Relaxed structures: I4/mmm BaO2(110) on Pmn21 AgCd2GaS4(110)

4 cells of BaO2(110) on 1 of AgCd2GaS4(110), with [001] along [001]; the film is strained by −0.5% and −3.0% in the plane and +1.0% along its normal. The learned potential PET-MAD placed the film on the substrate, for up to three pairs of terminations. DFT then relaxed up to 6 Å on each side of the interface, with the rest of the substrate held and the rest of the film rigid, and the same atoms of each slab alone.

The interface (10 Ag, 28 Ba, 20 Cd, 10 Ga, 56 O and 40 S atoms), relaxed in r2SCAN+rVV10:
164
Lattice="6.6091 0 0 0 10.6688 0 0 0 57.6" pbc="T T F"
S 2.608 1.434 6.834
S 5.817 4.287 7.287
Ag 0.316 2.09 7.402
Cd 3.55 3.474 7.791
S 2.611 8.671 8.032
Ga 3.265 0.118 8.522
S 5.586 0.179 8.536
Cd 0.244 8.737 8.662
Ga 6.561 4.816 9.318
S 2.227 4.896 9.379
S 5.804 6.901 9.92
Cd 3.289 7.12 9.886
S 2.552 0.924 10.568
Cd 0.01 1.098 10.681
S 5.823 3.457 11.018
Ag 3.278 3.331 11.103
Ag 0.008 7.913 12.072
S 2.542 7.794 12.212
Cd 3.335 10.179 12.511
S 5.872 10.296 12.62
Cd 0.03 4.174 13.301
S 2.567 4.301 13.398
Ga 3.316 6.408 13.846
S 5.591 6.4 13.855
Ga 0.011 0.412 14.626
S 2.287 0.42 14.617
S 5.872 2.519 15.074
Cd 3.335 2.646 15.171
S 2.567 7.193 15.852
Cd 0.03 7.31 15.961
S 5.847 9.694 16.26
Ag 3.312 9.575 16.4
Ag 0.008 3.448 17.335
S 2.542 3.329 17.475
Cd 3.335 5.713 17.774
S 5.872 5.83 17.883
Cd 0.03 10.377 18.564
S 2.567 10.504 18.662
Ga 3.316 1.943 19.109
S 5.591 1.935 19.119
Ga 0.011 6.615 19.889
S 2.287 6.623 19.88
S 5.872 8.722 20.337
Cd 3.335 8.849 20.435
S 2.567 2.727 21.115
Cd 0.03 2.844 21.224
S 5.847 5.229 21.523
Ag 3.312 5.11 21.663
Ag 0.008 9.651 22.598
S 2.542 9.532 22.739
Cd 3.335 1.248 23.037
S 5.872 1.365 23.146
Cd 0.03 5.912 23.827
S 2.567 6.039 23.925
Ga 3.316 8.146 24.372
S 5.591 8.138 24.382
S 2.287 2.157 25.143
Ga 0.011 2.149 25.152
S 5.872 4.256 25.6
Cd 3.335 4.383 25.698
S 2.567 8.931 26.378
Cd 0.03 9.047 26.488
S 5.847 0.763 26.786
Ag 3.312 0.644 26.926
Ag 6.557 5.21 27.906
S 2.503 5.087 27.983
Cd 3.291 7.447 28.35
S 5.834 7.633 28.381
Cd 6.545 1.437 29.125
S 2.467 1.618 29.078
Ga 3.269 3.71 29.635
S 5.541 3.667 29.663
Ga 6.545 8.381 30.424
Cd 3.511 10.493 30.372
S 2.253 8.362 30.515
S 5.888 10.512 31.006
S 2.499 4.147 31.664
Cd 0.047 4.638 31.724
S 5.725 6.992 31.931
Ag 3.249 6.52 31.974
O 6.401 3.948 33.842
O 3.147 6.615 34.409
Ba 0.528 1.238 34.478
O 3.107 1.246 34.591
O 4.576 1.298 34.648
Ba 3.785 3.901 34.556
O 1.295 9.296 34.636
Ba 3.884 9.271 34.552
O 1.006 3.955 34.687
Ba 0.543 6.702 34.681
O 6.439 9.32 34.745
O 4.547 6.543 34.855
O 6.42 1.308 37.241
O 4.58 3.939 37.239
O 3.111 3.953 37.216
O 3.127 9.268 37.227
O 1.279 1.305 37.289
Ba 3.845 1.261 37.267
O 1.28 6.609 37.332
O 6.421 6.601 37.327
Ba 0.554 9.319 37.315
O 4.593 9.285 37.33
Ba 0.54 3.933 37.362
Ba 3.842 6.625 37.355
Ba 0.54 1.282 40.019
O 3.11 1.258 40.016
O 4.577 1.307 40.023
Ba 3.845 3.949 40.019
O 6.414 3.925 40.016
O 1.273 3.974 40.023
Ba 0.54 6.616 40.019
O 3.11 6.592 40.016
O 4.577 6.641 40.023
O 1.273 9.308 40.023
Ba 3.845 9.284 40.019
O 6.414 9.26 40.016
O 1.273 1.307 42.73
Ba 3.845 1.282 42.726
O 6.414 1.258 42.724
Ba 0.54 3.949 42.726
O 3.11 3.925 42.724
O 4.577 3.974 42.73
O 1.273 6.641 42.73
Ba 3.845 6.616 42.726
O 6.414 6.592 42.724
Ba 0.54 9.284 42.726
O 3.11 9.26 42.724
O 4.577 9.308 42.73
Ba 0.54 1.282 45.434
O 3.11 1.258 45.431
O 4.577 1.307 45.438
Ba 3.845 3.949 45.434
O 6.414 3.925 45.431
O 1.273 3.974 45.438
Ba 0.54 6.616 45.434
O 3.11 6.592 45.431
O 4.577 6.641 45.438
O 1.273 9.308 45.438
Ba 3.845 9.284 45.434
O 6.414 9.26 45.431
Ba 3.845 1.28 48.139
Ba 0.54 3.947 48.139
Ba 3.845 6.614 48.139
Ba 0.54 9.281 48.139
O 1.276 1.284 48.167
O 6.412 1.283 48.159
O 3.107 3.95 48.159
O 4.581 3.951 48.167
O 1.276 6.618 48.167
O 6.412 6.617 48.159
O 3.107 9.284 48.159
O 4.581 9.285 48.167
Ba 0.541 1.278 50.805
O 3.111 1.281 50.792
O 4.58 1.28 50.797
O 1.276 3.947 50.797
Ba 3.846 3.945 50.805
O 6.416 3.949 50.792
Ba 0.541 6.612 50.805
O 3.111 6.616 50.792
O 4.58 6.614 50.797
O 1.276 9.282 50.797
Ba 3.846 9.279 50.805
O 6.416 9.283 50.792

The strained slab of I4/mmm BaO2(110) alone (28 Ba and 56 O atoms), relaxed in r2SCAN+rVV10:
84
Lattice="6.6091 0 0 0 10.6688 0 0 0 30.24" pbc="T T F"
O 3.106 1.286 7.043
O 4.578 1.286 7.04
O 1.274 3.953 7.04
O 6.41 3.953 7.043
O 3.106 6.62 7.043
O 4.578 6.62 7.04
O 1.274 9.287 7.04
O 6.41 9.287 7.043
Ba 0.537 1.285 7.051
Ba 3.842 3.952 7.051
Ba 0.537 6.619 7.051
Ba 3.842 9.286 7.051
O 1.271 1.289 9.696
Ba 3.842 1.286 9.701
O 6.412 1.284 9.7
Ba 0.537 3.953 9.701
O 3.107 3.951 9.7
O 4.575 3.956 9.696
O 1.271 6.623 9.696
Ba 3.842 6.62 9.701
O 6.412 6.618 9.7
Ba 0.537 9.287 9.701
O 3.107 9.286 9.7
O 4.575 9.29 9.696
Ba 0.536 1.286 12.412
O 3.105 1.262 12.41
O 4.573 1.31 12.417
O 6.41 3.929 12.41
O 1.268 3.978 12.417
Ba 3.84 3.953 12.412
Ba 0.536 6.62 12.412
O 3.105 6.596 12.41
O 4.573 6.645 12.417
O 1.268 9.312 12.417
Ba 3.84 9.287 12.412
O 6.41 9.263 12.41
O 1.268 1.31 15.124
Ba 3.84 1.286 15.12
O 6.41 1.262 15.117
O 3.105 3.929 15.117
Ba 0.536 3.953 15.12
O 4.573 3.978 15.124
O 1.268 6.645 15.124
Ba 3.84 6.62 15.12
O 6.41 6.596 15.117
Ba 0.536 9.287 15.12
O 3.105 9.263 15.117
O 4.573 9.312 15.124
Ba 0.536 1.286 17.827
O 3.105 1.262 17.825
O 4.573 1.31 17.831
O 6.41 3.929 17.825
O 1.268 3.978 17.831
Ba 3.84 3.953 17.827
Ba 0.536 6.62 17.827
O 3.105 6.596 17.825
O 4.573 6.645 17.831
O 1.268 9.312 17.831
Ba 3.84 9.287 17.827
O 6.41 9.263 17.825
Ba 3.84 1.283 20.533
Ba 0.535 3.951 20.533
Ba 3.84 6.618 20.533
Ba 0.535 9.285 20.533
O 1.271 1.288 20.56
O 6.407 1.286 20.553
O 3.103 3.954 20.553
O 4.576 3.955 20.56
O 1.271 6.622 20.56
O 6.407 6.621 20.553
O 3.103 9.288 20.553
O 4.576 9.289 20.56
Ba 0.537 1.282 23.198
O 3.107 1.285 23.185
O 4.576 1.284 23.191
Ba 3.841 3.949 23.198
O 1.271 3.951 23.191
O 6.411 3.952 23.185
Ba 0.537 6.616 23.198
O 3.107 6.62 23.185
O 4.576 6.618 23.191
O 1.271 9.285 23.191
Ba 3.841 9.283 23.198
O 6.411 9.287 23.185
